Relaxed structures: Pbcn V2C(111) on Fm-3m TiN(100)

2 cells of V2C(111) on 10 of TiN(100), with [10-1] along [01-3]; the film is strained by +2.9% and −2.5% in the plane and +0.3% along its normal. The learned potential PET-MAD placed the film on the substrate, for up to three pairs of terminations. DFT then relaxed up to 6 Å on each side of the interface, with the rest of the substrate held and the rest of the film rigid, and the same atoms of each slab alone.

The interface (32 C, 60 N, 60 Ti and 64 V atoms), relaxed in r2SCAN+rVV10:
216
Lattice="2.9929 5.9858 0 -11.9716 5.9858 0 0 0 35.84" pbc="T T F"
N -5.984 2.993 6.561
N -2.991 2.993 6.561
N 0.001 2.992 6.561
N -11.97 5.985 6.561
N -8.977 5.985 6.561
N -5.984 5.985 6.561
N -2.991 5.985 6.561
N 0.001 5.985 6.561
N -8.977 8.978 6.561
N -5.984 8.978 6.561
Ti -1.496 1.494 6.743
Ti -7.482 4.487 6.743
Ti -4.489 4.487 6.743
Ti -1.496 4.487 6.743
Ti 1.497 4.487 6.743
Ti -10.475 7.48 6.743
Ti -7.482 7.48 6.743
Ti -4.489 7.48 6.743
Ti -1.496 7.48 6.743
Ti -7.482 10.473 6.743
N -1.497 1.495 8.724
Ti -2.995 2.991 8.744
Ti -0.002 2.991 8.744
N -7.482 4.488 8.724
N -4.49 4.488 8.724
N -1.497 4.488 8.724
N 1.496 4.488 8.724
Ti -8.981 5.984 8.744
Ti -5.988 5.984 8.744
Ti -2.995 5.984 8.744
Ti -0.002 5.984 8.744
Ti 2.991 5.984 8.744
N -10.475 7.48 8.724
N -7.482 7.48 8.724
N -4.49 7.48 8.724
N -1.497 7.48 8.724
Ti -8.981 8.977 8.744
Ti -5.988 8.977 8.744
Ti -2.995 8.977 8.744
N -7.482 10.473 8.724
Ti -1.499 1.496 10.825
Ti -7.485 4.489 10.825
Ti -4.492 4.489 10.825
Ti -1.499 4.489 10.825
Ti 1.494 4.489 10.825
Ti -10.478 7.482 10.825
Ti -7.485 7.482 10.825
Ti -4.492 7.482 10.825
Ti -1.499 7.482 10.825
Ti -7.485 10.475 10.825
N -2.993 2.992 10.854
N 0 2.992 10.854
N -8.979 5.984 10.854
N -5.986 5.984 10.854
N -2.993 5.984 10.854
N 0 5.984 10.854
N 2.992 5.984 10.854
N -8.979 8.977 10.854
N -5.986 8.977 10.854
N -2.993 8.977 10.854
N -1.499 1.488 12.921
Ti -3.004 3.005 12.95
Ti 0.006 2.971 12.944
N -1.5 4.489 12.905
N 1.498 4.473 12.936
Ti -3 6 12.935
Ti -0.008 5.98 12.945
N -1.503 7.485 12.924
Ti -5.998 3.002 12.973
N -7.487 4.499 12.966
N -4.492 4.5 12.95
Ti -8.985 5.986 12.952
Ti -5.985 6.001 12.978
N -10.473 7.466 12.962
N -7.484 7.483 12.963
N -4.494 7.494 12.956
Ti -8.97 8.96 12.969
Ti -5.998 8.991 12.967
N -7.478 10.47 12.982
Ti -8.956 11.949 12.966
Ti -1.498 1.495 15.048
N -0.013 2.966 15.039
Ti -1.524 4.491 14.983
N -5.976 6.008 15.045
N -0.004 5.97 15
Ti -1.5 7.48 15.012
N -5.973 3.017 15.052
N -3.002 2.995 15.052
Ti 1.49 4.436 15.07
Ti -7.499 4.529 15.136
Ti -4.462 4.518 15.1
N -8.99 5.976 15.14
N -2.991 6.006 15.064
N 2.979 5.956 15.055
Ti -10.467 7.441 15.098
Ti -7.506 7.482 15.121
Ti -4.49 7.523 15.095
N -8.982 8.957 15.12
N -5.971 8.998 15.148
Ti -7.455 10.457 15.13
Ti -0.108 5.939 17.012
N -1.581 1.456 17.058
Ti -2.984 3.039 17.105
Ti -0.113 3.009 17.126
N 1.436 4.417 17.088
N -1.523 4.486 17.051
Ti 2.938 5.916 17.102
Ti -5.852 6.005 17.071
N -7.449 7.47 17.133
Ti -2.874 8.893 17.082
N -7.378 4.521 17.167
N -10.604 7.446 17.242
N -4.4 7.507 17.197
N -1.443 7.498 17.178
Ti -9.013 8.883 17.249
N -4.409 4.526 17.326
Ti -2.885 6.021 17.266
Ti -5.877 9.105 17.366
N -7.515 10.464 17.381
Ti -9.122 6.061 17.699
V -1.764 1.079 18.929
V -6.678 4.336 19.016
V 1.293 4.351 19.01
V -7.105 7.246 18.976
V -4.419 7.534 19.224
V 0.583 1.561 19.291
V -3.901 4.714 19.368
V -7.967 10.513 19.424
C -0.371 3.381 19.554
C -2.736 6.301 19.556
C -5.17 9.375 19.699
C -10.001 6.232 19.794
V -1.714 8.025 19.787
V -1.021 5.34 20.154
V -9.105 8.075 20.197
C -5.321 3.97 20.481
V -8.485 5.287 20.53
C -0.016 7.061 20.473
C -9.588 10.047 20.61
V -1.974 2.842 20.705
C -7.498 6.98 20.837
V -6.525 8.751 20.924
V -5.787 5.937 21.027
V 1.679 5.954 21.086
V 0.674 3.281 21.424
V -3.871 9.182 21.456
V -3.168 6.588 21.668
V -10.671 6.567 21.785
V -4.243 3.929 22.184
V -8.692 9.944 22.345
V -0.494 7.18 22.389
C -2.546 2.914 22.672
C -4.738 5.847 22.684
V -7.912 7.13 22.67
V -1.468 4.578 22.826
C 2.72 5.891 22.755
C -6.992 8.866 22.81
V -8.944 4.55 22.983
V -0.922 1.813 23.228
V -5.337 7.745 23.303
C 0.147 3.487 23.397
C -2.091 6.463 23.396
C -4.303 9.444 23.425
C -9.605 6.46 23.457
V -6.369 5.189 23.689
V 1.081 5.211 23.683
V -10.152 8.408 23.865
V -2.641 8.376 23.854
V -11.175 5.754 24.375
V -3.692 5.754 24.375
V -3.053 3.071 24.657
V -7.542 9.057 24.657
V -8.559 6.402 25.154
V -1.077 6.402 25.154
V -0.336 3.609 25.36
V -4.825 9.594 25.36
C -4.647 2.349 25.585
C -6.888 5.325 25.638
C 0.594 5.325 25.638
C -9.137 8.335 25.585
V -1.368 1.018 25.833
V -5.857 7.004 25.833
V -5.238 4.249 26.17
V -9.727 10.235 26.17
C -1.952 2.942 26.3
C -11.671 5.94 26.287
C -4.188 5.94 26.287
C -6.441 8.928 26.3
V -10.732 7.667 26.572
V -3.25 7.667 26.572
V -2.53 4.859 26.765
V -7.019 10.845 26.765
V -3.561 2.242 27.235
V -8.05 8.228 27.235
V -7.38 5.414 27.648
V 0.102 5.414 27.648
V -0.948 2.894 28.014
V -5.437 8.88 28.014
V -4.653 6.051 28.213
V 2.829 6.051 28.213
C 0.671 1.819 28.606
C -8.984 4.788 28.578
C -1.502 4.788 28.578
C -3.818 7.804 28.606
V -5.733 3.469 28.714
V -10.222 9.455 28.714
V -9.573 6.753 28.765
V -2.09 6.753 28.765
V -3.203 4.141 29.129
V -7.692 10.127 29.129
C -6.141 5.393 29.226
C 1.341 5.393 29.226
V -2.417 1.328 29.28
C -4.117 2.394 29.334
V -6.907 7.314 29.28
C -8.607 8.38 29.334

The strained slab of Pbcn V2C(111) alone (32 C and 64 V atoms), relaxed in r2SCAN+rVV10:
96
Lattice="2.9929 5.9858 0 -11.9716 5.9858 0 0 0 24" pbc="T T F"
V -6.439 6.63 6.76
V 1.043 6.63 6.76
V -6.346 4.121 6.915
V 1.136 4.121 6.915
V 0.166 1.511 7.48
V -4.323 7.497 7.479
C -0.53 3.435 7.551
V -3.744 4.778 7.605
C -10.142 6.386 7.571
C -2.66 6.386 7.571
C -5.019 9.421 7.551
V -8.233 10.764 7.605
V -9.203 8.043 8.064
V -1.72 8.043 8.064
V -8.555 5.31 8.201
V -1.073 5.31 8.201
C -7.505 6.999 8.373
C -0.022 6.999 8.373
C -5.274 3.975 8.505
C -9.764 9.961 8.505
V -2.061 2.761 8.637
V -6.551 8.747 8.637
V -5.836 5.908 8.97
V 1.646 5.908 8.97
V 0.602 3.292 9.41
V -3.887 9.278 9.41
V -10.699 6.585 9.698
V -3.217 6.585 9.698
V -4.229 3.932 10.187
V -8.718 9.918 10.187
V -7.967 7.105 10.342
V -0.485 7.105 10.342
C -2.549 2.856 10.601
C -7.038 8.841 10.601
C -4.786 5.861 10.655
C 2.696 5.861 10.655
V -8.983 4.54 10.794
V -1.501 4.54 10.794
V -0.924 1.774 11.163
V -5.413 7.759 11.163
C 0.133 3.452 11.346
C -9.584 6.443 11.345
C -2.102 6.443 11.345
C -4.357 9.438 11.346
V -6.412 5.183 11.606
V 1.071 5.183 11.606
V -10.149 8.37 11.774
V -2.667 8.37 11.774
V -11.181 5.724 12.285
V -3.699 5.724 12.285
V -3.059 3.04 12.567
V -7.549 9.026 12.567
V -8.565 6.371 13.064
V -1.083 6.371 13.064
V -0.343 3.578 13.27
V -4.832 9.564 13.27
C -6.895 5.294 13.548
C 0.587 5.294 13.548
C -9.143 8.304 13.495
C -1.661 8.304 13.495
V -1.375 0.987 13.743
V -5.864 6.973 13.743
V -5.244 4.218 14.08
V -9.733 10.204 14.08
C -1.958 2.911 14.21
C -11.677 5.909 14.197
C -4.195 5.909 14.197
C -6.448 8.897 14.21
V -10.739 7.637 14.481
V -3.257 7.637 14.481
V -2.536 4.828 14.675
V -7.026 10.814 14.675
V -3.567 2.212 15.144
V -8.057 8.197 15.144
V -7.387 5.383 15.557
V 0.096 5.383 15.557
V -0.955 2.864 15.923
V -5.444 8.85 15.923
V -4.66 6.02 16.123
V 2.822 6.02 16.123
C 0.665 1.788 16.516
C -8.991 4.758 16.487
C -1.508 4.758 16.487
C -3.825 7.774 16.516
V -5.739 3.438 16.624
V -10.229 9.424 16.624
V -9.579 6.722 16.675
V -2.097 6.722 16.675
V -3.21 4.11 17.038
V -7.699 10.096 17.038
C -6.147 5.362 17.136
C 1.335 5.362 17.136
V -2.424 1.297 17.189
C -4.124 2.363 17.244
V -6.913 7.283 17.189
C -8.613 8.349 17.244

The interface (32 C, 60 N, 60 Ti and 64 V atoms), relaxed in r2SCAN+rVV10:
216
Lattice="2.9929 5.9858 0 -11.9716 5.9858 0 0 0 36" pbc="T T F"
N -5.984 2.993 6.531
N -2.991 2.993 6.531
N 0.001 2.992 6.531
N -11.97 5.985 6.531
N -8.977 5.985 6.531
N -5.984 5.985 6.531
N -2.991 5.985 6.531
N 0.001 5.985 6.531
N -8.977 8.978 6.531
N -5.984 8.978 6.531
Ti -1.496 1.494 6.714
Ti -7.482 4.487 6.714
Ti -4.489 4.487 6.714
Ti -1.496 4.487 6.714
Ti 1.497 4.487 6.714
Ti -10.475 7.48 6.714
Ti -7.482 7.48 6.714
Ti -4.489 7.48 6.714
Ti -1.496 7.48 6.714
Ti -7.482 10.473 6.714
N -1.497 1.495 8.695
Ti -2.995 2.991 8.715
Ti -0.002 2.991 8.715
N -7.482 4.488 8.695
N -4.49 4.488 8.695
N -1.497 4.488 8.695
N 1.496 4.488 8.695
Ti -8.981 5.984 8.715
Ti -5.988 5.984 8.715
Ti -2.995 5.984 8.715
Ti -0.002 5.984 8.715
Ti 2.991 5.984 8.715
N -10.475 7.48 8.695
N -7.482 7.48 8.695
N -4.49 7.48 8.695
N -1.497 7.48 8.695
Ti -8.981 8.977 8.715
Ti -5.988 8.977 8.715
Ti -2.995 8.977 8.715
N -7.482 10.473 8.695
Ti -1.499 1.496 10.795
N -2.993 2.992 10.824
N 0 2.992 10.824
Ti -7.485 4.489 10.795
Ti -4.492 4.489 10.795
Ti -1.499 4.489 10.795
Ti 1.494 4.489 10.795
N -8.979 5.984 10.824
N -5.986 5.984 10.824
N -2.993 5.984 10.824
N 0 5.984 10.824
N 2.992 5.984 10.824
Ti -10.478 7.482 10.795
Ti -7.485 7.482 10.795
Ti -4.492 7.482 10.795
Ti -1.499 7.482 10.795
N -8.979 8.977 10.824
N -5.986 8.977 10.824
N -2.993 8.977 10.824
Ti -7.485 10.475 10.795
N -1.49 1.487 12.946
Ti -5.993 3.001 12.901
Ti -2.981 2.976 12.931
Ti 0.018 2.978 12.947
N -7.488 4.498 12.906
N -4.49 4.485 12.874
N -1.488 4.477 12.92
N 1.499 4.484 12.948
Ti -8.994 5.994 12.947
Ti -5.996 5.988 12.913
Ti -2.989 5.976 12.921
Ti 0.02 5.964 12.934
Ti 2.981 5.984 12.946
N -10.48 7.485 12.948
N -7.496 7.489 12.921
N -4.499 7.481 12.876
N -1.494 7.475 12.903
Ti -8.997 8.997 12.934
Ti -6.003 8.99 12.937
N -7.493 10.481 12.942
Ti -4.516 4.48 14.948
Ti -4.477 7.481 14.949
N -3.003 2.977 15.033
Ti -7.479 4.508 15.013
N -8.971 5.988 15.042
N -5.991 5.992 15.035
N -2.995 5.969 14.985
N -0.011 5.975 15.047
Ti -7.505 7.515 15.038
Ti -1.502 7.487 15.021
N -5.986 8.988 14.996
N -3.004 8.98 15
Ti -1.489 1.487 15.101
N 0.002 2.978 15.132
Ti -1.486 4.448 15.054
Ti 1.511 4.473 15.071
N 2.985 5.981 15.138
Ti -10.472 7.477 15.098
N -8.98 8.981 15.118
Ti -7.513 10.478 15.134
N -4.523 4.475 17.034
Ti -3.12 5.954 16.997
N -4.463 7.464 17.033
Ti -5.869 8.852 17.005
Ti -3.093 3.058 17.113
N -1.542 4.434 17.109
Ti -8.833 6.069 17.126
N -1.59 7.477 17.061
N -1.611 1.507 17.2
Ti -6.005 3.045 17.164
N -7.431 4.491 17.154
Ti -5.892 5.964 17.214
Ti -0.108 5.978 17.166
N -10.421 7.393 17.16
N -7.41 7.518 17.188
N -7.401 10.433 17.175
N 1.464 4.572 17.256
Ti 0.081 2.943 17.364
Ti 2.922 6 17.4
Ti -9.025 9.058 17.698
V -6.569 10.242 18.949
V -1.59 4.426 19.039
V -2.021 7.242 18.978
V -2.198 1.636 19.216
C 1.426 2.928 19.166
C -8.584 5.945 19.219
C -0.436 6.04 19.233
V -10.371 6.968 19.158
V -7.291 7.427 19.222
C -3.051 8.907 19.268
V 1.152 4.836 19.398
V -6.9 4.694 19.452
C -5.63 6.223 19.536
C -0.539 0.491 19.632
C -3.183 3.416 19.614
C -7.892 9.23 19.815
V -4.659 7.968 19.901
V -0.101 2.438 20.235
V -3.827 5.319 20.187
V -8.408 11.075 20.481
V -4.722 2.866 20.757
V -9.406 8.677 20.85
V -1.132 6.049 21.121
V -8.749 5.935 21.171
V -2.22 3.392 21.529
V -6.015 6.421 21.622
V -6.733 9.219 21.554
V 1.542 6.561 21.674
C -2.794 5.299 21.943
C -5.057 8.166 21.895
C -0.58 2.298 22.112
V -7.052 3.898 22.134
C -10.274 5.171 22.091
V 0.514 3.991 22.268
V -3.421 7.165 22.482
V -10.916 7.13 22.569
C -5.38 2.877 22.685
C -7.568 5.81 22.749
C -0.058 5.902 22.748
C -9.845 8.806 22.768
V -4.408 4.609 22.935
V -8.893 10.536 23.011
V -8.16 7.734 23.192
V -0.676 7.809 23.18
V -9.147 5.056 23.704
V -1.703 5.154 23.66
V -5.555 8.411 23.927
V -1.087 2.494 23.991
V -6.57 5.788 24.451
V 0.912 5.788 24.451
V -5.826 3.001 24.647
V -10.315 8.987 24.647
C -2.65 1.717 24.91
C -4.882 4.715 24.901
C -7.14 7.703 24.91
C -9.371 10.701 24.901
V -11.316 6.387 25.095
V -3.834 6.387 25.095
V -3.244 3.623 25.468
V -7.733 9.609 25.468
C 0.042 2.312 25.586
C -9.678 5.307 25.64
C -2.196 5.307 25.64
C -4.447 8.297 25.586
V -8.726 7.02 25.921
V -1.244 7.02 25.921
V -8.007 4.23 26.062
V -0.525 4.23 26.062
V -1.539 1.621 26.566
V -6.028 7.607 26.566
V -5.319 4.849 26.849
V 2.163 4.849 26.849
V 1.106 2.283 27.264
V -3.384 8.268 27.264
V -10.154 5.394 27.603
V -2.672 5.394 27.603
C -6.951 4.206 27.734
C 0.531 4.206 27.734
C -9.231 7.136 27.901
C -1.748 7.136 27.901
V -3.684 2.845 28.091
V -7.514 6.105 28.142
V -0.032 6.105 28.142
V -8.174 8.83 28.091
V -1.007 3.385 28.638
V -5.496 9.371 28.638
C -2.079 1.771 28.671
C -4.22 4.741 28.674
C -6.569 7.757 28.671
C -8.709 10.726 28.674
V -0.419 0.675 28.765
V -4.908 6.661 28.765
V -5.882 4.047 29.335
V 1.6 4.047 29.335
V -10.266 7.633 29.503
V -2.784 7.633 29.503

The strained slab of Pbcn V2C(111) alone (32 C and 64 V atoms), relaxed in r2SCAN+rVV10:
96
Lattice="2.9929 5.9858 0 -11.9716 5.9858 0 0 0 24" pbc="T T F"
C -8.107 5.757 6.737
C -0.625 5.757 6.737
V -9.808 6.822 6.776
V -2.326 6.822 6.776
C -10.584 8.694 6.877
C -3.102 8.694 6.877
V -1.582 4.037 6.98
V -6.072 10.023 6.98
V -2.646 1.405 7.286
V -7.136 7.391 7.286
V -6.512 4.669 7.385
V 0.97 4.669 7.385
C -3.256 3.349 7.524
C -5.425 6.323 7.464
C 2.057 6.323 7.464
C -7.746 9.334 7.524
V -0.121 2.096 7.841
V -4.61 8.082 7.841
V -3.832 5.232 8.078
V -8.321 11.217 8.078
V -4.853 2.717 8.41
V -9.342 8.703 8.41
V -8.719 5.92 8.824
V -1.237 5.92 8.824
V -2.235 3.262 9.357
V -6.725 9.248 9.357
V -6.012 6.453 9.514
V 1.47 6.453 9.514
C -0.565 2.207 9.786
C -10.295 5.215 9.789
C -2.813 5.215 9.789
C -5.055 8.193 9.786
V -6.998 3.913 9.9
V 0.484 3.913 9.9
V -10.91 7.131 10.288
V -3.428 7.131 10.288
C -5.361 2.818 10.429
C -9.85 8.804 10.429
C -7.617 5.795 10.49
C -0.135 5.795 10.49
V -4.436 4.548 10.711
V -8.926 10.534 10.711
V -8.187 7.717 10.923
V -0.705 7.717 10.923
V -9.192 5.062 11.434
V -1.71 5.062 11.434
V -1.102 2.418 11.713
V -5.591 8.404 11.713
V -6.598 5.744 12.194
V 0.884 5.744 12.194
V -5.854 2.957 12.389
V -10.343 8.943 12.389
C -4.91 4.671 12.644
C -9.399 10.657 12.644
C -2.678 1.673 12.652
C -7.168 7.659 12.652
V -11.344 6.343 12.838
V -3.862 6.343 12.838
V -3.272 3.579 13.21
V -7.761 9.565 13.21
C 0.014 2.268 13.329
C -4.475 8.253 13.329
C -9.706 5.263 13.383
C -2.224 5.263 13.383
V -8.754 6.976 13.663
V -1.271 6.976 13.663
V -8.035 4.186 13.805
V -0.553 4.186 13.805
V -1.567 1.577 14.309
V -6.056 7.563 14.309
V -5.347 4.805 14.591
V 2.135 4.805 14.591
V 1.078 2.238 15.007
V -3.412 8.224 15.007
V -10.182 5.35 15.345
V -2.7 5.35 15.345
C -6.979 4.162 15.477
C 0.503 4.162 15.477
C -9.259 7.092 15.643
C -1.776 7.092 15.643
V -3.712 2.801 15.834
V -8.202 8.786 15.834
V -7.542 6.061 15.884
V -0.06 6.061 15.884
C -2.107 1.727 16.414
V -1.035 3.341 16.381
C -4.248 4.696 16.417
C -6.596 7.713 16.414
V -5.524 9.326 16.381
C -8.737 10.682 16.417
V -0.447 0.631 16.508
V -4.936 6.617 16.508
V -5.91 4.003 17.077
V 1.572 4.003 17.077
V -10.294 7.589 17.245
V -2.812 7.589 17.245

The interface (32 C, 60 N, 60 Ti and 64 V atoms), relaxed in r2SCAN+rVV10:
216
Lattice="2.9929 5.9858 0 -11.9716 5.9858 0 0 0 38.4" pbc="T T F"
N -5.984 2.993 7.63
N -2.991 2.993 7.63
N 0.001 2.992 7.63
N -11.97 5.985 7.63
N -8.977 5.985 7.63
N -5.984 5.985 7.63
N -2.991 5.985 7.63
N 0.001 5.985 7.63
N -8.977 8.978 7.63
N -5.984 8.978 7.63
Ti -1.496 1.494 7.812
Ti -7.482 4.487 7.812
Ti -4.489 4.487 7.812
Ti -1.496 4.487 7.812
Ti 1.497 4.487 7.812
Ti -10.475 7.48 7.812
Ti -7.482 7.48 7.812
Ti -4.489 7.48 7.812
Ti -1.496 7.48 7.812
Ti -7.482 10.473 7.812
N -1.497 1.495 9.793
Ti -2.995 2.991 9.813
Ti -0.002 2.991 9.813
N -7.482 4.488 9.793
N -4.49 4.488 9.793
N -1.497 4.488 9.793
N 1.496 4.488 9.793
Ti -8.981 5.984 9.813
Ti -5.988 5.984 9.813
Ti -2.995 5.984 9.813
Ti -0.002 5.984 9.813
Ti 2.991 5.984 9.813
N -10.475 7.48 9.793
N -7.482 7.48 9.793
N -4.49 7.48 9.793
N -1.497 7.48 9.793
Ti -8.981 8.977 9.813
Ti -5.988 8.977 9.813
Ti -2.995 8.977 9.813
N -7.482 10.473 9.793
Ti -1.499 1.496 11.893
N -2.993 2.992 11.923
N 0 2.992 11.923
Ti -7.485 4.489 11.893
Ti -4.492 4.489 11.893
Ti -1.499 4.489 11.893
Ti 1.494 4.489 11.893
N -8.979 5.984 11.923
N -5.986 5.984 11.923
N -2.993 5.984 11.923
N 0 5.984 11.923
N 2.992 5.984 11.923
Ti -10.478 7.482 11.893
Ti -7.485 7.482 11.893
Ti -4.492 7.482 11.893
Ti -1.499 7.482 11.893
N -8.979 8.977 11.923
N -5.986 8.977 11.923
N -2.993 8.977 11.923
Ti -7.485 10.475 11.893
N -1.499 1.503 14.022
Ti -2.991 3.001 14.017
Ti -0.006 3.005 14.046
N -7.474 4.479 13.994
N -4.479 4.48 14.039
N -1.498 4.491 14.029
N 1.499 4.496 14.025
Ti -8.979 5.984 14.017
Ti -5.967 5.97 14.036
Ti -2.989 5.971 14.022
Ti 2.986 5.987 14.032
N -10.475 7.482 14.005
N -7.482 7.476 13.984
N -4.479 7.472 14.018
N -1.491 7.481 14.02
Ti -8.977 8.985 14.025
Ti -5.979 8.968 14.016
Ti -2.968 8.965 14.037
N -7.477 10.477 13.983
Ti -0.005 5.994 14.068
N 0.016 3.002 16.09
Ti -7.488 4.467 16.115
N -11.963 5.997 16.134
N -8.962 5.979 16.126
N -5.975 5.96 16.109
Ti -10.449 7.464 16.102
Ti -7.457 7.49 16.078
Ti -1.5 7.479 16.143
N -8.978 8.986 16.12
N -5.981 8.967 16.094
N -2.989 8.962 16.148
Ti -7.496 10.483 16.076
Ti -1.518 1.522 16.15
N -2.981 2.995 16.194
Ti -4.436 4.457 16.193
Ti -1.512 4.51 16.192
Ti 1.517 4.511 16.188
N -2.985 5.978 16.206
N 0.01 5.99 16.165
Ti -4.465 7.44 16.161
Ti 0.099 2.839 18.082
N -7.508 4.46 18.135
Ti -6.062 5.953 18.128
N -7.466 10.479 18.145
N -1.419 4.507 18.244
Ti -11.816 5.993 18.239
Ti -8.97 6.036 18.192
Ti -0.013 6.116 18.179
N -7.472 7.457 18.187
N -4.585 7.455 18.216
Ti -8.893 8.937 18.173
Ti -2.952 8.895 18.218
Ti -6.087 9.023 18.164
N -1.462 1.488 18.302
N -10.373 7.504 18.305
N -1.49 7.478 18.281
N -4.49 4.458 18.356
N 1.537 4.488 18.394
Ti -3.069 6.011 18.533
Ti -2.887 3.081 18.705
V -7.531 4.198 20.01
V -0.351 4.196 19.959
V -5.216 7.441 20.19
V -1.178 1.399 20.297
V -9.684 10.55 20.292
V -4.849 4.577 20.351
C -11.525 6.14 20.496
V -10.41 7.796 20.54
C -6.16 9.224 20.524
C -3.736 6.211 20.621
C -1.872 3.246 20.674
V -2.76 7.968 20.938
V -9.863 5.134 21.091
C -8.726 6.777 21.069
C 0.937 3.764 21.401
V -2.286 5.157 21.364
C -1.187 6.811 21.377
C -6.373 3.896 21.504
V -7.757 8.493 21.46
V -3.332 2.567 21.704
V -7.022 5.869 21.849
V 0.418 5.804 21.875
V -0.616 3.047 22.334
V -5.042 9.098 22.321
V 0.058 0.446 22.552
V -4.41 6.468 22.609
V -9.943 9.728 23.029
V -5.428 3.813 23.162
V -9.227 6.966 23.189
V -1.713 7.003 23.389
C 1.497 5.68 23.534
C -8.27 8.689 23.453
C -3.746 2.724 23.606
C -6.005 5.745 23.552
V -7.221 10.373 23.647
V -2.712 4.41 23.78
V -2.124 1.599 24.128
V -6.665 7.625 24.066
C -10.804 6.297 24.224
C -1.075 3.296 24.278
C -3.35 6.319 24.275
C -5.601 9.31 24.251
V -0.138 5.035 24.499
V -7.648 5.064 24.485
V 0.605 2.227 24.691
V -3.913 8.246 24.719
V -4.929 5.604 25.2
V 2.586 5.556 25.177
V -4.283 2.909 25.499
V -8.773 8.895 25.499
V -9.8 6.26 25.966
V -2.317 6.26 25.966
V -1.572 3.46 26.191
V -6.061 9.446 26.191
C -8.116 5.184 26.424
C -0.634 5.184 26.424
C -10.371 8.177 26.427
C -2.889 8.177 26.427
V -7.075 6.865 26.616
V 0.407 6.865 26.616
V -6.481 4.097 26.996
V 1.001 4.097 26.996
C -3.185 2.784 27.141
C -5.433 5.782 27.143
C 2.05 5.782 27.143
C -7.674 8.77 27.141
V 0.009 1.509 27.415
V -4.48 7.495 27.415
V -3.758 4.706 27.586
V -8.247 10.692 27.586
V -9.276 8.07 28.087
V -1.794 8.07 28.087
V -8.593 5.366 28.357
V -1.111 5.366 28.357
V -2.173 2.718 28.87
V -6.662 8.703 28.87
V -5.931 5.885 29.082
V 1.552 5.885 29.082
C -2.735 4.686 29.263
C -7.224 10.672 29.263
C -0.56 1.634 29.445
C -5.049 7.62 29.445
V 0.486 3.321 29.541
V -4.003 9.307 29.541
V -10.807 6.618 29.684
V -3.324 6.618 29.684
V -4.393 3.986 30.066
V -8.882 9.971 30.066
C -7.486 5.261 30.18
C -0.003 5.261 30.18
V -8.165 7.229 30.248
V -0.683 7.229 30.248
C -9.851 8.292 30.168
C -2.369 8.292 30.168
V -9.149 4.643 30.814
V -1.667 4.643 30.814

The strained slab of Pbcn V2C(111) alone (32 C and 64 V atoms), relaxed in r2SCAN+rVV10:
96
Lattice="2.9929 5.9858 0 -11.9716 5.9858 0 0 0 24" pbc="T T F"
V -7.474 3.928 6.539
V 0.008 3.927 6.539
V -0.965 1.302 7.078
C -1.65 3.263 7.145
V -5.454 7.288 7.078
C -6.139 9.248 7.145
C -11.259 6.211 7.167
C -3.776 6.211 7.167
V -4.762 4.528 7.311
V -9.251 10.514 7.311
V -10.27 7.857 7.578
V -2.788 7.857 7.578
V -9.65 5.162 7.836
V -2.168 5.162 7.836
C -8.592 6.856 7.884
C -1.11 6.856 7.884
C -6.402 3.801 8.068
C 1.08 3.801 8.068
V -3.203 2.597 8.237
V -7.692 8.583 8.237
V -6.996 5.777 8.477
V 0.486 5.777 8.477
V -0.524 3.081 8.972
V -5.013 9.067 8.972
V 0.112 0.428 9.255
V -4.377 6.414 9.255
V -5.399 3.747 9.754
V -9.889 9.733 9.754
V -9.156 6.966 9.945
V -1.674 6.966 9.945
C -3.71 2.698 10.186
C -5.958 5.692 10.202
C 1.524 5.692 10.202
C -8.199 8.684 10.186
V -2.657 4.377 10.345
V -7.146 10.363 10.345
V -2.097 1.599 10.743
V -6.586 7.584 10.743
C -1.041 3.286 10.912
C -10.76 6.269 10.906
C -3.277 6.269 10.906
C -5.53 9.271 10.912
V -7.584 5.024 11.138
V -0.102 5.024 11.138
V 0.636 2.205 11.351
V -3.854 8.191 11.351
V -4.861 5.54 11.844
V 2.621 5.54 11.844
V -4.233 2.878 12.149
V -8.722 8.864 12.149
V -9.749 6.23 12.616
V -2.267 6.23 12.616
V -1.521 3.43 12.841
V -6.01 9.415 12.841
C -8.066 5.154 13.074
C -0.583 5.154 13.074
C -10.32 8.147 13.077
C -2.838 8.147 13.077
V -7.025 6.834 13.266
V 0.458 6.834 13.266
V -6.43 4.066 13.646
V 1.052 4.066 13.646
C -3.134 2.754 13.791
C -5.382 5.752 13.793
C 2.1 5.752 13.793
C -7.624 8.739 13.791
V 0.06 1.479 14.065
V -4.429 7.465 14.065
V -3.707 4.676 14.235
V -8.197 10.662 14.235
V -9.226 8.039 14.737
V -1.743 8.039 14.737
V -8.543 5.335 15.006
V -1.06 5.335 15.006
V -2.122 2.687 15.52
V -6.611 8.673 15.52
V -5.88 5.854 15.732
V 1.602 5.854 15.732
C -2.684 4.655 15.912
C -7.173 10.641 15.912
C -0.509 1.603 16.095
C -4.998 7.589 16.095
V 0.537 3.29 16.191
V -3.952 9.276 16.191
V -10.756 6.588 16.334
V -3.274 6.588 16.334
V -4.342 3.955 16.716
V -8.832 9.941 16.716
C -7.435 5.23 16.83
C 0.048 5.23 16.83
C -9.8 8.262 16.818
C -2.318 8.262 16.818
V -8.114 7.198 16.898
V -0.632 7.198 16.898
V -9.099 4.613 17.464
V -1.616 4.613 17.464
